Computed properties of CsY2CAs (P4mm)

The formula and the starting structure were drawn at random, so another structure may well be more stable.

Structure relaxed by PBE in the program GPAW. Also run on that structure: the hybrid HSE06@PBE (GPAW). Relaxed separately: the machine-learned potential PET-MAD-S 1.6.

Computing times, on virtual CPUs of a shared server
Method | k-points | One run
PBE (GPAW) | 6×6×4 | 76 s on 2 CPUs
revTPSS (VASP) | 6×6×4 | not given
HSE06@PBE (GPAW) | 3×3×2 | 53 s on 2 CPUs
PET-MAD-S 1.6 | n/a | under 1 s on 1 CPU
One run is the wall time to compute the 5-atom cell from scratch, at fixed geometry with those k-points, plus any analysis of its bands, orbitals and charges, which differs between methods.

The HSE06@PBE k-mesh misses a band edge, which was reached by a step of 0.10 eV along the PBE bands. The formation energy's elemental references include diamond-cubic C.

data_CsY2CAs
_symmetry_space_group_name_H-M 'P4mm'
_symmetry_Int_Tables_number 99
_cell_length_a 4.796
_cell_length_b 4.796
_cell_length_c 7.624
_cell_angle_alpha 90
_cell_angle_beta 90
_cell_angle_gamma 90
loop_
_atom_site_label
_atom_site_fract_x
_atom_site_fract_y
_atom_site_fract_z
C1 0.5 0.5 0.3675
As1 0 0 0.6508
Y1 0 0.5 0.441
Cs1 0.5 0.5 0.9173

Y has 2 As at 2.88 and 2 C at 2.46 Å.

At 0 K, PBE finds no imaginary vibration at the zone centre.

Band gap (eV): PBE gives 0.43, HSE06@PBE gives 1.16
Formation energy (eV/atom): PBE gives −0.379, PET-MAD-S 1.6 gives −0.525
Volume per atom (Å³): PBE gives 35.07, PET-MAD-S 1.6 gives 34.83
Bulk modulus (GPa): PBE gives 25, PET-MAD-S 1.6 gives 27
Shear modulus (GPa): PBE gives 11, PET-MAD-S 1.6 gives 16
Highest TO phonon at Γ (cm⁻¹): PBE gives 349, PET-MAD-S 1.6 gives 357

In PBE the gap is direct; the conduction edge is mainly Y d.